Relaxed point defects in HgSiCu2Te4 (I-42m)

Each is one defect in a periodic cell, named by the atoms that it adds and removes. Nearby atoms may have rearranged, and its site needn't be the most stable one. Unless it was free, the lattice is the bulk crystal's, which may come from another functional.

Cu in place of one Te atom (Cu13Hg6Si6Te23, charge -3), relaxed in r2SCAN:
48
Lattice="3.0755 -9.2266 -5.9223 3.0755 9.2266 -5.9223 9.2266 -3.0755 5.9223" pbc="T T T"
Te 7.642 -1.296 -9.907
Cu 6.061 -3.001 -8.764
Cu 6.854 0.681 -8.148
Te 7.612 -4.711 -7.6
Te 10.821 -1.389 -7.612
Te 4.835 4.696 -7.57
Te 4.539 -1.584 -7.274
Hg 8.571 2.35 -7.021
Si 6.194 -6.096 -5.968
Si 6.186 0.005 -6.043
Hg 9.195 -2.996 -5.938
Hg 3.181 3.065 -5.935
Si 12.241 -0.101 -5.765
Si 6.095 6.15 -5.734
Te 10.682 1.54 -4.562
Te 7.689 4.529 -4.569
Te 7.668 -7.45 -4.386
Te 4.845 -4.665 -4.357
Te 10.935 -4.654 -4.312
Te 7.546 -1.398 -4.291
Te 4.766 1.354 -4.31
Te 14.046 -1.5 -3.988
Cu 9.12 6.06 -3.055
Cu 9.269 0.056 -3.023
Cu 12.23 2.93 -3.011
Cu 6.214 3.092 -3.033
Cu 6.221 -8.906 -2.881
Cu 9.279 -6.043 -2.913
Cu 6.27 -3.095 -2.875
Cu 3.122 -0.038 -2.933
Cu 3.446 -6.121 -2.833
Cu 12.384 -3.087 -2.816
Te 10.535 -7.91 -1.579
Te 4.472 -1.738 -1.561
Te 10.659 -1.604 -1.597
Te 1.695 1.68 -1.624
Te 7.83 1.676 -1.587
Te 10.627 4.458 -1.611
Te 7.818 -4.536 -1.441
Hg 6.138 -0.042 -0.078
Si 9.231 -3.042 -0.016
Si 9.218 3.104 0.028
Hg 12.028 -6.257 0.071
Te 7.8 -1.664 1.607
Te 10.664 1.694 1.593
Te 10.552 -4.437 1.693
Cu 9.221 0.027 2.963
Hg 9.171 -3.047 5.875

Cu in place of one Te atom (Cu13Hg6Si6Te23, charge -2, atomic moments summing to 0.6 μB), loosely relaxed in r2SCAN:
48
Lattice="3.0755 -9.2266 -5.9223 3.0755 9.2266 -5.9223 9.2266 -3.0755 5.9223" pbc="T T T"
Te 7.691 -1.3 -9.849
Cu 6.063 -3.012 -8.777
Cu 7.056 0.676 -8.054
Te 7.585 -4.732 -7.598
Te 10.885 -1.428 -7.5
Te 4.833 4.668 -7.538
Te 4.511 -1.555 -7.36
Hg 8.617 2.49 -7.07
Si 6.131 -0.005 -6.079
Si 6.184 -6.12 -5.957
Hg 15.346 -3.061 -5.882
Hg 9.145 -3.046 -5.903
Hg 3.137 3.051 -5.927
Si 12.279 -0.025 -5.817
Si 6.09 6.196 -5.78
Te 10.758 1.496 -4.523
Te 7.64 4.631 -4.52
Te 7.683 -7.469 -4.388
Te 4.814 -4.702 -4.345
Te 10.908 -4.688 -4.322
Te 7.513 -1.382 -4.328
Te 4.758 1.362 -4.337
Te 13.812 -1.39 -4.15
Cu 6.196 3.097 -3.051
Cu 9.26 0.031 -3.045
Cu 12.262 2.904 -2.967
Cu 9.164 6.063 -3.014
Cu 3.343 -6.179 -2.875
Cu 9.268 -6.058 -2.893
Cu 6.242 -3.087 -2.896
Cu 12.316 -3.064 -2.879
Cu 3.109 -0.025 -2.943
Cu 6.339 -8.961 -2.849
Te 10.589 -7.89 -1.579
Te 4.478 -1.707 -1.579
Te 10.618 -1.621 -1.589
Te 1.682 1.651 -1.593
Te 7.841 1.688 -1.632
Te 10.669 4.457 -1.587
Te 7.798 -4.529 -1.463
Hg 6.182 -0.04 -0.096
Si 9.217 -3.066 0.004
Si 9.222 3.092 0.016
Hg 12.08 -6.222 0.092
Te 7.803 -1.666 1.617
Te 10.656 1.684 1.597
Te 10.552 -4.465 1.704
Cu 9.244 0 2.968

Cu in place of one Si atom (Cu13Hg6Si5Te24, charge -3), loosely relaxed in r2SCAN:
48
Lattice="3.0755 -9.2266 -5.9223 3.0755 9.2266 -5.9223 9.2266 -3.0755 5.9223" pbc="T T T"
Cu 6.102 -3.056 -8.899
Te 4.785 -1.356 -7.567
Te 7.523 1.38 -7.555
Te 7.541 -4.716 -7.525
Te 10.857 -1.443 -7.52
Te 4.732 4.721 -7.508
Hg 3.176 -2.979 -6.102
Hg 9.145 2.983 -6.082
Si 6.136 -6.106 -5.923
Hg 15.345 -3.057 -5.875
Cu 6.155 0.002 -5.92
Si 12.26 -0.01 -5.931
Si 6.147 6.143 -5.917
Hg 9.069 -3 -5.785
Hg 3.162 2.964 -5.774
Te 7.564 -7.549 -4.353
Te 10.876 -4.736 -4.37
Te 4.739 -4.7 -4.336
Te 7.527 -1.366 -4.267
Te 13.683 -1.371 -4.298
Te 4.781 1.372 -4.277
Te 10.885 1.407 -4.325
Te 7.559 4.727 -4.329
Te 4.751 7.561 -4.311
Cu 9.238 -6.157 -2.968
Cu 3.118 -6.146 -2.962
Cu 12.316 -3.117 -2.975
Cu 9.257 -0.069 -2.954
Cu 6.109 3.072 -2.954
Cu 6.148 -9.191 -2.947
Cu 6.207 -3.079 -2.936
Cu 3.087 0.035 -2.945
Te 7.838 1.662 -1.667
Te 10.624 -7.831 -1.582
Te 7.846 -4.507 -1.56
Te 4.483 -1.687 -1.612
Te 10.691 -1.683 -1.565
Te 1.638 1.666 -1.572
Te 10.638 4.47 -1.592
Hg 6.149 0.028 -0.06
Si 9.27 -3.085 0.008
Si 9.198 3.057 -0.004
Te 10.665 -4.489 1.609
Te 7.819 -1.668 1.577
Te 10.624 1.659 1.566
Cu 9.245 -6.156 2.958
Cu 6.148 -3.078 2.956
Cu 9.221 0 2.961

Cu in place of one Si atom (Cu13Hg6Si5Te24, charge -2, atomic moments summing to 0.8 μB), loosely relaxed in r2SCAN:
48
Lattice="3.0755 -9.2266 -5.9223 3.0755 9.2266 -5.9223 9.2266 -3.0755 5.9223" pbc="T T T"
Cu 6.099 -3.058 -8.905
Te 4.764 -1.371 -7.56
Te 7.542 -4.711 -7.532
Te 10.849 -1.432 -7.526
Te 7.528 1.383 -7.548
Te 4.736 4.702 -7.508
Hg 9.15 2.994 -6.069
Si 6.139 -6.118 -5.929
Hg 15.347 -3.055 -5.877
Cu 6.151 -0.002 -5.929
Si 12.264 -0.009 -5.934
Si 6.139 6.133 -5.908
Hg 9.076 -2.987 -5.812
Hg 3.176 2.965 -5.785
Te 7.566 -7.55 -4.356
Te 10.869 -4.733 -4.366
Te 4.743 -4.697 -4.348
Te 13.692 -1.371 -4.298
Te 4.791 1.355 -4.25
Te 10.89 1.416 -4.332
Te 7.561 4.723 -4.328
Te 4.744 7.564 -4.312
Te 7.52 -1.353 -4.244
Cu 6.143 -9.186 -2.965
Cu 9.234 -6.156 -2.969
Cu 3.133 -6.139 -2.977
Cu 12.309 -3.111 -2.988
Cu 9.269 -0.054 -2.959
Cu 9.218 6.148 -2.963
Cu 6.201 -3.076 -2.937
Cu 3.089 0.024 -2.932
Cu 6.116 3.073 -2.95
Te 10.623 -7.83 -1.587
Te 7.837 -4.507 -1.571
Te 4.475 -1.698 -1.596
Te 10.694 -1.683 -1.567
Te 1.636 1.66 -1.581
Te 7.845 1.666 -1.648
Te 10.648 4.475 -1.596
Hg 12.375 -6.062 -0.16
Hg 6.151 0.016 -0.053
Si 9.256 -3.085 0.007
Si 9.212 3.069 -0.007
Te 10.662 -4.488 1.608
Te 7.815 -1.669 1.584
Te 10.629 1.654 1.569
Cu 9.255 -6.163 2.96
Cu 9.22 0.002 2.961

Hg in place of one Te atom (Cu12Hg7Si6Te23, charge -2), relaxed in r2SCAN:
48
Lattice="3.0755 -9.2266 -5.9223 3.0755 9.2266 -5.9223 9.2266 -3.0755 5.9223" pbc="T T T"
Cu 6.144 -3.033 -8.812
Hg 7.354 1.201 -8.476
Te 7.574 -4.738 -7.509
Te 10.822 -1.481 -7.518
Te 4.708 4.657 -7.487
Te 4.783 -1.361 -7.428
Hg 8.594 2.529 -6.299
Si 6.121 -6.124 -5.934
Hg 15.312 -3.059 -5.902
Si 12.184 0.013 -5.922
Si 6.399 0.192 -5.948
Si 6.14 6.065 -5.873
Hg 9.127 -3.054 -5.804
Hg 3.101 2.986 -5.779
Te 7.646 -7.47 -4.375
Te 4.774 -4.61 -4.399
Te 13.66 -1.374 -4.359
Te 10.826 1.422 -4.369
Te 4.708 7.546 -4.367
Te 10.917 -4.697 -4.276
Te 7.546 4.701 -4.325
Te 7.532 -1.432 -4.198
Te 4.754 1.327 -4.226
Cu 6.443 -9.39 -3.303
Cu 2.939 -5.87 -3.285
Cu 9.275 -0.042 -2.95
Cu 9.193 6.111 -2.968
Cu 9.234 -6.058 -2.885
Cu 12.354 -3.049 -2.884
Cu 3.062 -0.071 -2.902
Cu 12.269 2.983 -2.94
Cu 6.136 3.059 -2.936
Cu 6.228 -3.15 -2.813
Te 10.579 -7.862 -1.608
Te 4.469 -1.743 -1.559
Te 7.839 1.649 -1.597
Te 1.65 1.655 -1.595
Te 10.612 4.442 -1.597
Te 10.667 -1.662 -1.526
Te 7.764 -4.603 -1.39
Hg 12.207 -6.037 -0.174
Si 9.218 -3.115 0.002
Hg 6.165 -0.05 -0.039
Si 9.203 3.076 0.04
Te 7.812 -1.688 1.617
Te 10.641 1.697 1.645
Te 10.593 -4.516 1.655
Cu 9.217 -0.005 2.966

Hg in place of one Te atom (Cu12Hg7Si6Te23, charge +1, atomic moments summing to 0.6 μB), relaxed in r2SCAN:
48
Lattice="3.0755 -9.2266 -5.9223 3.0755 9.2266 -5.9223 9.2266 -3.0755 5.9223" pbc="T T T"
Cu 6.108 -3.095 -8.876
Hg 7.629 1.489 -7.643
Te 7.539 -4.76 -7.548
Te 4.714 -1.468 -7.498
Te 10.803 -1.444 -7.504
Te 4.722 4.664 -7.518
Si 6.133 -6.179 -5.968
Si 6.133 0 -5.954
Hg 9.129 -3.118 -5.867
Si 12.266 -0.033 -5.933
Hg 3.044 3.023 -5.857
Si 6.121 6.135 -5.937
Te 7.596 -7.512 -4.36
Te 4.791 -4.719 -4.364
Te 10.814 1.354 -4.353
Te 7.496 4.676 -4.35
Te 10.902 -4.735 -4.338
Te 13.68 -1.456 -4.301
Te 7.522 -1.406 -4.313
Te 4.707 1.354 -4.307
Te 4.693 7.554 -4.319
Cu 6.312 -9.303 -3.186
Cu 3 -6 -3.191
Cu 9.271 -6.151 -2.967
Cu 3.022 -0.044 -2.951
Cu 6.097 3.026 -2.95
Cu 12.255 2.988 -2.975
Cu 9.142 6.096 -2.963
Cu 6.152 -3.074 -2.94
Cu 12.299 -3.125 -2.894
Cu 9.199 -0.054 -2.932
Te 7.867 -4.459 -1.667
Te 10.604 -7.869 -1.616
Te 4.461 -1.686 -1.607
Te 10.636 -1.682 -1.58
Te 1.625 1.641 -1.628
Te 7.8 1.649 -1.623
Te 10.61 4.445 -1.622
Hg 12.256 6.138 -0.052
Hg 12.224 -6.184 -0.018
Hg 6.233 -6.052 -0.034
Si 9.213 -3.075 0.014
Hg 6.159 -0.027 -0.035
Si 9.202 3.054 -0.005
Te 10.586 -4.527 1.613
Te 7.767 -1.707 1.615
Te 10.609 1.651 1.594
Cu 9.196 -0.027 2.937

Hg in place of one Te atom (Cu12Hg7Si6Te23, charge -1, atomic moments summing to 0.6 μB), relaxed in r2SCAN:
48
Lattice="3.0755 -9.2266 -5.9223 3.0755 9.2266 -5.9223 9.2266 -3.0755 5.9223" pbc="T T T"
Cu 6.156 -3.001 -8.815
Hg 7.48 1.375 -8.517
Te 7.583 -4.711 -7.516
Te 10.812 -1.463 -7.546
Te 4.684 4.647 -7.505
Te 4.88 -1.259 -7.442
Si 6.138 -6.125 -5.962
Si 12.218 0.012 -5.976
Hg 15.327 -3.059 -5.943
Si 6.132 6.074 -5.933
Hg 9.156 -3.051 -5.804
Si 6.405 0.198 -5.789
Hg 8.326 2.146 -5.824
Hg 3.06 2.988 -5.779
Te 7.662 -7.469 -4.403
Te 4.782 -4.608 -4.429
Te 13.65 -1.383 -4.392
Te 10.842 1.378 -4.369
Te 7.565 4.702 -4.388
Te 4.717 7.536 -4.399
Te 10.929 -4.691 -4.263
Te 4.742 1.369 -4.182
Te 7.536 -1.466 -4.143
Cu 6.431 -9.379 -3.336
Cu 2.898 -5.836 -3.344
Cu 12.265 2.998 -2.97
Cu 9.196 6.124 -2.991
Cu 9.218 -6.047 -2.887
Cu 12.361 -3.042 -2.878
Cu 3.036 -0.067 -2.925
Cu 9.27 -0.052 -2.911
Cu 6.172 3.098 -2.93
Cu 6.21 -3.202 -2.787
Te 10.603 -7.83 -1.634
Te 4.462 -1.733 -1.594
Te 1.646 1.666 -1.622
Te 7.848 1.663 -1.589
Te 10.613 4.457 -1.621
Te 10.648 -1.698 -1.513
Te 7.705 -4.676 -1.361
Hg 12.273 -6.009 -0.192
Hg 6.176 -0.065 -0.062
Si 9.174 -3.156 -0.007
Si 9.217 3.095 0.04
Te 10.6 -4.528 1.62
Te 7.818 -1.685 1.602
Te 10.651 1.722 1.653
Cu 9.217 0.009 2.944

Si in place of one Te atom (Cu12Hg6Si7Te23, charge -2), relaxed in r2SCAN:
48
Lattice="3.0755 -9.2266 -5.9223 3.0755 9.2266 -5.9223 9.2266 -3.0755 5.9223" pbc="T T T"
Hg 6.155 0.008 -11.762
Cu 6.17 -3.064 -8.875
Cu 9.108 0.083 -8.719
Cu 6.228 2.948 -8.717
Si 7.458 1.302 -7.73
Te 10.889 -1.393 -7.555
Te 7.573 -4.751 -7.503
Te 4.762 -1.397 -7.512
Te 4.757 4.736 -7.549
Hg 8.847 2.735 -6.261
Si 6.296 0.146 -6.086
Si 6.145 -6.139 -5.895
Hg 3.138 -3.067 -5.935
Hg 9.206 -3.011 -5.92
Si 12.281 -0.007 -5.891
Hg 3.125 3.055 -5.924
Si 6.14 6.132 -5.892
Te 7.524 -1.378 -4.35
Te 10.889 1.442 -4.363
Te 7.535 -7.564 -4.284
Te 4.73 -4.768 -4.275
Te 10.895 -4.726 -4.327
Te 13.739 -1.363 -4.282
Te 4.781 1.388 -4.347
Te 7.579 4.74 -4.342
Te 4.788 7.587 -4.281
Cu 6.182 -3.083 -2.952
Cu 12.328 -3.068 -2.957
Cu 3.104 -0.001 -2.964
Cu 9.239 -0.01 -3.017
Cu 6.158 3.075 -2.973
Cu 9.227 -6.138 -2.95
Te 10.643 -7.818 -1.575
Te 4.492 -1.683 -1.586
Te 10.646 -1.652 -1.604
Te 1.678 1.66 -1.593
Te 7.839 1.663 -1.621
Te 10.653 4.494 -1.582
Te 7.791 -4.52 -1.539
Si 9.227 -3.08 -0.026
Hg 6.123 0.041 -0.005
Si 9.224 3.088 0
Te 10.644 -4.467 1.596
Te 7.834 -1.653 1.589
Te 10.651 1.682 1.592
Cu 9.234 -6.149 2.957
Cu 6.158 -3.071 2.957
Cu 9.243 0.011 2.976

Si in place of one Te atom (Cu12Hg6Si7Te23, charge -1, atomic moments summing to 0.6 μB), relaxed in r2SCAN:
48
Lattice="3.0755 -9.2266 -5.9223 3.0755 9.2266 -5.9223 9.2266 -3.0755 5.9223" pbc="T T T"
Hg 6.151 0.019 -11.797
Cu 6.16 -3.065 -8.874
Cu 9.104 0.116 -8.798
Cu 6.28 2.947 -8.821
Si 7.475 1.317 -7.669
Te 7.576 -4.748 -7.522
Te 4.749 -1.405 -7.513
Te 10.85 -1.372 -7.537
Te 4.796 4.683 -7.531
Hg 8.854 2.754 -6.204
Si 6.263 0.116 -6.052
Si 6.154 -6.141 -5.919
Hg 3.09 -3.051 -5.934
Hg 9.201 -3.047 -5.904
Si 12.277 0.019 -5.897
Hg 3.089 3.048 -5.906
Si 6.161 6.138 -5.891
Te 10.882 1.453 -4.351
Te 7.552 -7.547 -4.302
Te 4.755 -4.741 -4.305
Te 10.897 -4.724 -4.321
Te 7.546 -1.377 -4.342
Te 13.72 -1.385 -4.3
Te 4.782 1.4 -4.341
Te 7.589 4.739 -4.335
Te 4.754 7.581 -4.303
Cu 12.319 -3.069 -2.952
Cu 3.109 0.002 -2.965
Cu 9.252 -0.008 -3.001
Cu 6.172 3.077 -2.964
Cu 9.226 -6.125 -2.945
Cu 6.195 -3.075 -2.947
Te 10.64 -7.817 -1.584
Te 4.492 -1.681 -1.589
Te 10.636 -1.666 -1.592
Te 1.679 1.66 -1.606
Te 7.838 1.658 -1.613
Te 10.66 4.485 -1.594
Te 7.78 -4.527 -1.531
Si 9.209 -3.086 -0.014
Hg 6.145 0.016 -0.012
Si 9.224 3.088 0.002
Te 10.64 -4.466 1.611
Te 7.829 -1.65 1.604
Te 10.647 1.683 1.596
Cu 9.267 -6.18 2.967
Cu 6.148 -3.059 2.968
Cu 9.244 0.013 2.976

Si in place of one Cu atom (Cu11Hg6Si7Te24, charge +3), relaxed in r2SCAN:
48
Lattice="3.0755 -9.2266 -5.9223 3.0755 9.2266 -5.9223 9.2266 -3.0755 5.9223" pbc="T T T"
Cu 6.177 -3.093 -8.88
Te 7.526 -4.747 -7.472
Te 4.749 -1.444 -7.545
Te 10.894 -1.411 -7.504
Te 7.603 1.429 -7.51
Te 4.692 4.702 -7.467
Si 6.161 -6.241 -5.926
Hg 9.225 -3.092 -5.921
Si 6.055 -0.011 -5.894
Te 4.694 -4.691 -4.377
Te 13.737 -1.443 -4.372
Te 7.61 -7.536 -4.316
Te 10.95 -4.699 -4.341
Te 7.528 -1.407 -4.349
Te 4.743 1.434 -4.276
Te 10.841 1.39 -4.311
Te 4.793 7.507 -4.298
Te 7.553 4.72 -4.247
Cu 6.206 -9.213 -3.026
Si 3.067 -6.139 -2.966
Cu 9.286 -6.106 -2.993
Cu 3.075 0.005 -2.959
Cu 9.175 -0.028 -2.951
Cu 12.285 3.041 -3.001
Cu 6.131 -3.072 -2.939
Cu 12.339 -3.073 -2.911
Cu 6.14 3.073 -2.867
Te 10.638 -7.829 -1.656
Te 7.838 -4.479 -1.659
Te 10.6 -1.696 -1.635
Te 4.497 -1.643 -1.6
Te 1.647 1.666 -1.634
Te 7.825 1.659 -1.591
Te 10.653 4.469 -1.604
Hg 12.074 -5.991 -0.138
Hg 0.178 -0.161 -0.136
Si 9.193 -9.14 -0.029
Si 3.184 -3.068 0.03
Si 9.19 -3.068 0
Hg 6.187 0.001 -0.001
Si 9.238 3.069 0.002
Hg 6.269 -5.97 0.093
Hg 12.121 -0.184 0.126
Te 10.597 -4.448 1.637
Te 7.807 -1.665 1.604
Te 10.648 1.684 1.618
Cu 9.229 -0.003 2.927
Cu 6.161 -3.072 2.969

Si in place of one Cu atom (Cu11Hg6Si7Te24, charge +2, atomic moments summing to 0.7 μB), relaxed in r2SCAN:
48
Lattice="3.0755 -9.2266 -5.9223 3.0755 9.2266 -5.9223 9.2266 -3.0755 5.9223" pbc="T T T"
Cu 6.168 -3.087 -8.88
Te 7.563 -4.751 -7.526
Te 4.757 -1.422 -7.55
Te 10.89 -1.426 -7.527
Te 7.66 1.33 -7.411
Te 4.627 4.781 -7.426
Si 6.172 -6.188 -5.947
Hg 9.22 -3.085 -5.933
Si 6.114 -0.054 -5.869
Te 4.77 -4.612 -4.454
Te 13.688 -1.456 -4.409
Te 7.569 -7.541 -4.318
Te 10.916 -4.724 -4.331
Te 7.549 -1.446 -4.297
Te 4.766 1.412 -4.288
Te 10.876 1.389 -4.294
Te 7.555 4.744 -4.285
Te 4.759 7.546 -4.297
Cu 6.191 -9.236 -2.998
Si 3.096 -6.122 -2.95
Cu 9.255 -6.137 -2.985
Cu 3.084 0.006 -2.962
Cu 9.195 -0.019 -2.955
Cu 6.151 -3.092 -2.895
Cu 12.321 -3.074 -2.934
Cu 6.17 3.075 -2.924
Te 10.624 -7.836 -1.644
Te 7.841 -4.506 -1.619
Te 4.487 -1.654 -1.599
Te 10.61 -1.693 -1.624
Te 1.664 1.676 -1.638
Te 7.821 1.655 -1.598
Te 10.625 4.48 -1.608
Hg 12.112 -6.008 -0.144
Hg 0.125 -0.109 -0.123
Si 9.18 -9.176 -0.034
Si 3.13 -3.05 0.028
Si 9.196 -3.067 0.004
Hg 6.155 0.009 -0.004
Si 9.225 3.069 0.005
Hg 6.242 -6.042 0.089
Hg 12.173 -0.15 0.108
Te 10.612 -4.448 1.624
Te 7.804 -1.658 1.597
Te 10.639 1.678 1.62
Cu 9.203 -6.144 2.927
Cu 9.224 -0.005 2.944
Cu 6.159 -3.072 2.958

Si in place of one Hg atom (Cu12Hg5Si7Te24, charge +2), relaxed in r2SCAN:
48
Lattice="3.0755 -9.2266 -5.9223 3.0755 9.2266 -5.9223 9.2266 -3.0755 5.9223" pbc="T T T"
Cu 6.143 -3.042 -8.902
Cu 9.183 0.023 -8.898
Cu 6.16 3.008 -8.905
Te 7.498 -4.788 -7.55
Te 10.858 -1.437 -7.574
Te 4.736 -1.426 -7.501
Te 7.547 1.401 -7.464
Te 4.745 4.706 -7.546
Si 6.108 -6.157 -5.872
Hg 9.166 -3.078 -5.945
Si 6.113 -0.011 -5.879
Te 13.811 -1.537 -4.426
Te 4.616 7.685 -4.424
Te 7.562 -7.552 -4.326
Te 4.725 -4.738 -4.299
Te 10.878 -4.718 -4.321
Te 7.562 -1.403 -4.307
Te 4.729 1.43 -4.28
Te 10.955 1.369 -4.307
Te 7.523 4.803 -4.299
Cu 9.229 -6.144 -2.962
Cu 6.167 -3.073 -2.955
Cu 12.34 -3.095 -2.97
Cu 3.041 -0.009 -2.958
Cu 9.236 0.004 -2.968
Cu 6.166 3.088 -2.946
Te 10.642 -7.824 -1.633
Te 7.815 -4.497 -1.608
Te 10.664 -1.664 -1.638
Te 4.505 -1.643 -1.627
Te 7.89 1.73 -1.631
Te 1.54 1.528 -1.532
Te 10.763 4.592 -1.51
Si 9.216 -9.229 -0.077
Si 3.086 -3.06 -0.068
Hg 12.291 -6.165 -0.01
Hg 6.16 -6.143 -0.014
Si 9.255 -3.082 -0.033
Hg 6.166 0.041 -0.024
Hg 12.294 -0.026 -0.008
Si 9.234 3.08 0.076
Te 7.838 -1.658 1.541
Te 10.637 -4.491 1.576
Te 10.65 1.645 1.635
Cu 9.255 -6.129 2.989
Cu 6.208 -3.06 2.953
Cu 9.221 -0.05 2.981
Si 9.216 -3.075 5.913

Hg in place of one Cu atom (Cu23Hg13Si12Te48, charge +1), relaxed in r2SCAN:
96
Lattice="-9.2266 -9.2266 -5.9223 9.2266 -9.2266 -5.9223 6.151 -6.151 11.8445" pbc="T T T"
Hg -0.012 -15.376 -8.897
Te 4.767 -13.723 -7.534
Te 1.555 -17.155 -7.371
Te -1.581 -13.593 -7.375
Si 0.006 -12.257 -5.887
Si 6.155 -12.304 -5.923
Hg 3.07 -9.219 -5.911
Hg 3.15 -15.289 -5.826
Te 7.434 -7.733 -4.471
Te 4.769 -17.043 -4.295
Te 1.381 -13.705 -4.296
Te 7.561 -13.7 -4.318
Te -1.407 -10.865 -4.291
Te 4.707 -10.925 -4.328
Te -4.745 -7.556 -4.323
Te 1.408 -7.555 -4.328
Cu 3.079 -18.45 -2.983
Cu -3.061 -12.301 -2.957
Cu 9.228 -12.297 -2.957
Cu -6.113 -9.257 -2.993
Cu 0 -9.191 -2.956
Cu -3.057 -6.159 -2.993
Cu 3.079 -6.148 -2.987
Cu -0.001 -15.383 -2.927
Cu 6.171 -15.359 -2.94
Cu 3.048 -12.294 -2.934
Cu 6.09 -9.29 -2.919
Te 4.475 -20.138 -1.625
Te 1.675 -16.8 -1.601
Te 7.846 -16.777 -1.622
Te -1.672 -13.975 -1.595
Te 4.476 -13.968 -1.604
Te -4.466 -10.642 -1.597
Te 1.648 -10.618 -1.595
Te 7.815 -10.64 -1.603
Te -1.669 -7.801 -1.597
Te 4.462 -7.823 -1.61
Te 1.676 -4.495 -1.606
Hg 6.058 -18.363 -0.092
Si 3.067 -15.373 -0.011
Si 9.222 -15.373 0.006
Hg -0.017 -12.299 0.001
Hg 6.132 -12.306 0.006
Hg 12.297 -12.301 0
Si 9.196 -9.271 0.036
Si -3.07 -9.217 -0.005
Si 3.065 -9.231 0.003
Hg -0.001 -6.144 0.005
Si 3.073 -3.086 -0.007
Hg 6.056 -6.239 0.095
Te 7.933 -19.963 1.444
Te 1.666 -20.116 1.597
Te 4.476 -16.765 1.61
Te 10.653 -16.767 1.601
Te -4.479 -13.968 1.595
Te 1.662 -13.972 1.591
Te 7.797 -13.978 1.598
Te 10.623 -10.654 1.626
Te -1.666 -10.623 1.599
Te 4.487 -10.631 1.596
Te 1.679 -7.802 1.601
Te 7.822 -7.828 1.631
Te 4.465 -4.468 1.636
Te 1.671 -1.679 1.604
Cu 3.02 -18.393 2.928
Cu -0.004 -15.369 2.947
Cu -3.072 -12.294 2.934
Cu 3.09 -12.317 2.931
Cu 9.202 -12.316 2.947
Cu 0.02 -9.222 2.935
Cu 9.279 -18.419 3.002
Cu 6.149 -15.369 2.977
Cu 12.313 -15.362 2.962
Cu 6.143 -9.242 2.977
Cu 3.069 -6.143 2.995
Te 1.38 -17.018 4.33
Te 7.557 -17.049 4.318
Te -1.409 -13.69 4.295
Te 4.735 -13.713 4.322
Te 10.867 -13.713 4.298
Te 1.435 -10.897 4.283
Te 7.558 -10.905 4.32
Te 4.745 -7.561 4.321
Te 1.398 -4.735 4.331
Hg 3.078 -15.38 5.918
Si 0.047 -12.316 5.873
Si 6.147 -12.309 5.912
Si 12.252 -12.289 5.882
Hg 3.073 -9.227 5.92
Hg 9.206 -9.22 5.913
Si 6.15 -6.161 5.923
Te 4.747 -10.897 7.507
Te 7.557 -7.564 7.53
Cu 6.164 -9.251 8.874
Te 4.474 -7.842 10.209
Hg 6.234 -6.233 11.746

One Cu vacancy (Cu23Hg12Si12Te48, charge -1), relaxed in r2SCAN:
95
Lattice="-9.2266 -9.2266 -5.9223 9.2266 -9.2266 -5.9223 6.151 -6.151 11.8445" pbc="T T T"
Hg -0.067 -18.36 -11.761
Te -1.647 -16.647 -10.181
Te 1.283 -17.026 -7.586
Te -1.287 -13.737 -7.584
Te 4.71 -13.708 -7.512
Hg 2.974 -15.439 -5.984
Hg -2.994 -15.3 -5.975
Si 0.032 -18.462 -5.934
Si -6.154 -12.294 -5.917
Si -0.051 -12.288 -5.925
Si 6.134 -12.311 -5.915
Hg -3.096 -9.226 -5.907
Hg 3.068 -9.238 -5.913
Te -1.392 -17.043 -4.343
Te 4.71 -17.037 -4.338
Te -4.724 -13.706 -4.331
Te 1.399 -13.69 -4.337
Te 7.547 -13.709 -4.298
Te -7.571 -10.878 -4.331
Te -1.416 -10.868 -4.296
Te 4.75 -10.887 -4.303
Te -4.757 -7.55 -4.323
Te 1.416 -7.539 -4.311
Cu 3.088 -18.469 -2.952
Cu 0.017 -15.37 -2.979
Cu 6.143 -15.409 -2.957
Cu 3.074 -12.308 -2.961
Cu -0.009 -9.186 -2.952
Cu 6.178 -9.167 -3.027
Cu -3.1 -6.115 -2.975
Cu 3.113 -6.14 -2.959
Cu -3.085 -12.279 -2.939
Cu 9.227 -12.284 -2.95
Cu -6.203 -9.188 -2.939
Te 4.474 -20.127 -1.572
Te 1.662 -16.794 -1.602
Te 7.801 -16.824 -1.589
Te -1.671 -13.972 -1.604
Te 4.48 -13.979 -1.599
Te -4.515 -10.614 -1.606
Te 1.666 -10.622 -1.605
Te 7.808 -10.615 -1.611
Te -1.691 -7.792 -1.598
Te 4.512 -7.806 -1.591
Te 1.676 -4.492 -1.595
Si 3.077 -15.394 0.003
Si 9.218 -15.392 -0.015
Hg -0.005 -12.295 0.005
Hg 6.161 -12.294 -0.013
Hg 12.291 -12.293 0.017
Si -3.096 -9.217 -0.005
Si 3.08 -9.209 -0.008
Hg -0.016 -6.136 0.016
Hg 6.209 -18.545 0.088
Te 1.678 -20.118 1.592
Te -1.667 -16.781 1.616
Te 4.482 -16.814 1.598
Te 10.619 -16.796 1.601
Te 1.664 -13.979 1.604
Te 7.8 -13.992 1.588
Te -1.684 -10.628 1.597
Te 4.485 -10.63 1.592
Te 10.624 -10.649 1.626
Te 1.672 -7.805 1.602
Te 7.792 -20.243 1.67
Cu 9.195 -18.489 2.902
Cu 3.088 -12.311 2.943
Cu 9.213 -12.336 2.943
Cu 0.004 -9.229 2.935
Cu 6.182 -9.229 2.931
Cu 3.116 -18.501 2.995
Cu -0.009 -15.356 2.994
Cu 6.153 -15.416 2.957
Cu 12.306 -15.407 2.957
Cu -3.093 -12.284 2.967
Cu 3.102 -6.142 2.964
Te 1.416 -17.061 4.311
Te 7.562 -17.063 4.328
Te -1.418 -13.689 4.34
Te 4.749 -13.725 4.319
Te 10.88 -13.737 4.306
Te 1.42 -10.896 4.299
Te 7.562 -10.903 4.316
Te 4.757 -7.573 4.317
Te 1.407 -4.747 4.318
Si -0.002 -12.26 5.926
Si 6.144 -12.299 5.923
Si 12.285 -12.344 5.921
Hg 3.059 -9.227 5.923
Hg 9.221 -9.233 5.941
Si 6.15 -6.154 5.925
Te 4.747 -10.877 7.531
Te 4.74 -4.748 7.529
Cu 6.152 -9.212 8.925
Te 4.49 -7.808 10.285
